Relaxed structures: C2/c Ta6S(001) on Pmmn Cu3Ge(100)

2 cells of Ta6S(001) on 3 of Cu3Ge(100), with [010] along [010]; the film is strained by −0.7% and −4.3% in the plane and +2.5% along its normal. The learned potential PET-MAD placed the film on the substrate, for up to three pairs of terminations. DFT then relaxed up to 6 Å on each side of the interface, with the rest of the substrate held and the rest of the film rigid, and the same atoms of each slab alone.

The interface (54 Cu, 18 Ge, 8 S and 48 Ta atoms), relaxed in r2SCAN+rVV10:
128
Lattice="0 5.2182 0 -13.5581 0 0 0 0 38.4" pbc="T T F"
Ge -9.812 2.613 6.905
Ge -5.293 2.613 6.905
Ge -0.773 2.613 6.905
Cu -9.791 0.004 7.039
Cu -5.272 0.004 7.039
Cu -0.752 0.004 7.039
Cu -12.046 1.326 7.051
Cu -7.527 1.326 7.051
Cu -3.007 1.326 7.051
Cu -12.048 3.897 7.052
Cu -7.529 3.897 7.052
Cu -3.01 3.897 7.052
Ge -12.759 0.003 9.072
Ge -8.24 0.003 9.072
Ge -3.721 0.003 9.072
Cu -10.541 1.333 9.106
Cu -6.022 1.333 9.106
Cu -1.502 1.333 9.106
Cu -12.846 2.611 9.116
Cu -8.327 2.611 9.116
Cu -3.807 2.611 9.116
Cu -10.54 3.891 9.104
Cu -6.021 3.891 9.104
Cu -1.502 3.891 9.104
Cu -9.772 0 11.156
Cu -5.252 0 11.156
Cu -0.733 0 11.156
Cu -12.037 1.298 11.159
Cu -7.518 1.298 11.159
Cu -2.998 1.298 11.159
Ge -9.818 2.609 11.188
Ge -5.298 2.609 11.188
Ge -0.779 2.609 11.188
Cu -12.038 3.921 11.159
Cu -7.519 3.921 11.159
Cu -2.999 3.921 11.159
Ge -8.261 0.026 13.23
Cu -10.539 1.357 13.229
Cu -8.289 2.65 13.217
Cu -1.519 3.848 13.219
Cu -6.041 3.868 13.229
Ge -12.792 5.19 13.24
Ge -3.711 5.186 13.22
Cu -6.051 1.298 13.262
Cu -1.524 1.272 13.29
Cu -12.816 2.621 13.261
Cu -3.787 2.555 13.262
Cu -10.606 3.977 13.256
Cu -12.041 1.277 15.23
Ge -9.814 2.755 15.218
Cu -5.214 5.126 15.219
Cu -7.544 1.481 15.306
Cu -2.967 3.819 15.274
Cu -7.462 4.096 15.333
Cu -0.699 5.026 15.31
Cu -9.828 0.075 15.369
Cu -3.033 1.247 15.373
Ge -0.687 2.434 15.405
Ge -5.262 2.562 15.42
Cu -11.961 3.886 15.588
Cu -12.704 0.332 17.32
Ge -8.428 0.483 17.339
Cu -1.602 0.911 17.346
Cu -5.987 0.954 17.282
Cu -10.7 1.759 17.26
Cu -8.538 3.08 17.306
Cu -1.702 3.458 17.343
Ge -3.907 4.859 17.328
Cu -6.05 3.651 17.604
Cu -12.786 2.802 17.751
Ta -3.757 2.151 18.402
Ta -10.517 4.467 18.435
Cu -7.145 1.988 19
Ge -0.403 4.604 19.012
Ta -9.676 1.955 19.647
Ta -7.849 4.539 19.63
Ta -1.064 2.02 19.664
Ta -2.954 4.668 19.723
Ta -12.122 0.716 20.417
Ta -5.371 0.715 20.412
Ta -12.09 3.32 20.483
Ta -5.398 3.304 20.479
Ta -7.792 1.869 21.549
Ta -3.009 2.069 21.566
Ta -0.989 4.54 21.573
Ta -9.766 4.659 21.561
Ta -0.048 2.05 22.483
Ta -6.836 4.638 22.486
Ta -10.641 1.981 22.596
Ta -3.879 4.611 22.599
Ta -5.492 2.038 23.235
S -1.884 0.732 23.333
S -8.653 3.306 23.325
Ta -12.248 4.655 23.252
Ta -8.551 1.066 24.474
S -12.186 2.44 24.457
Ta -1.772 3.675 24.474
S -5.414 5.053 24.458
Ta -3.407 1.096 25.167
Ta -10.186 3.705 25.167
Ta -0.402 1.02 25.27
Ta -7.181 3.63 25.27
Ta -11.083 1.016 26.208
Ta -4.304 3.625 26.208
Ta -6.257 1.187 26.318
Ta -13.036 3.796 26.318
Ta -8.745 2.366 27.19
Ta -1.891 2.367 27.189
Ta -8.67 4.976 27.189
Ta -1.966 4.975 27.19
Ta -13.009 1.104 28.228
Ta -4.338 1.126 28.179
Ta -11.118 3.736 28.179
Ta -6.23 3.713 28.228
Ta -7.162 1.09 29.132
Ta -0.383 3.699 29.132
Ta -10.111 0.98 29.337
Ta -3.331 3.589 29.337
Ta -1.898 0.949 29.808
Ta -8.678 3.558 29.808
S -11.923 2.516 30.312
S -5.144 5.125 30.312
Ta -5.587 2.579 30.819
Ta -12.366 5.188 30.819
Ta -0.56 2.496 31.428
Ta -7.34 5.105 31.428
S -3.051 2.401 31.606
S -9.83 5.01 31.606

The strained slab of C2/c Ta6S(001) alone (8 S and 48 Ta atoms), relaxed in r2SCAN+rVV10:
56
Lattice="0 5.2182 0 -13.5581 0 0 0 0 25.92" pbc="T T F"
Ta -3.657 1.991 6.554
Ta -10.436 4.6 6.554
Ta -1.18 1.976 7.414
Ta -7.959 4.585 7.414
Ta -9.72 1.942 7.472
Ta -2.941 4.551 7.472
Ta -5.415 0.656 8.143
Ta -12.194 3.265 8.143
Ta -12.243 0.648 8.215
Ta -5.464 3.258 8.215
Ta -7.851 1.829 9.241
Ta -1.072 4.438 9.241
Ta -3.068 1.994 9.378
Ta -9.847 4.603 9.378
Ta -0.126 1.99 10.21
Ta -6.906 4.599 10.21
Ta -10.716 1.951 10.323
Ta -3.937 4.56 10.322
Ta -5.559 1.988 10.981
Ta -12.338 4.597 10.981
S -1.906 0.61 11.072
S -8.685 3.219 11.072
Ta -8.604 0.99 12.208
S -12.258 2.378 12.185
Ta -1.825 3.599 12.208
S -5.479 4.987 12.185
Ta -3.46 1.02 12.901
Ta -10.239 3.629 12.901
Ta -0.454 0.944 13.004
Ta -7.234 3.553 13.004
Ta -11.136 0.939 13.943
Ta -4.357 3.549 13.943
Ta -6.31 1.111 14.053
Ta -13.089 3.72 14.053
Ta -8.798 2.289 14.924
Ta -1.944 2.291 14.924
Ta -8.723 4.9 14.924
Ta -2.019 4.898 14.924
Ta -4.391 1.05 15.913
Ta -11.17 3.659 15.913
Ta -13.062 1.027 15.963
Ta -6.283 3.636 15.963
Ta -7.215 1.014 16.866
Ta -0.436 3.623 16.866
Ta -10.163 0.903 17.072
Ta -3.384 3.513 17.072
Ta -1.951 0.873 17.542
Ta -8.73 3.482 17.542
S -11.976 2.439 18.047
S -5.197 5.049 18.047
Ta -5.64 2.502 18.553
Ta -12.419 5.112 18.553
Ta -0.613 2.419 19.162
Ta -7.392 5.028 19.162
S -3.104 2.324 19.34
S -9.883 4.933 19.34
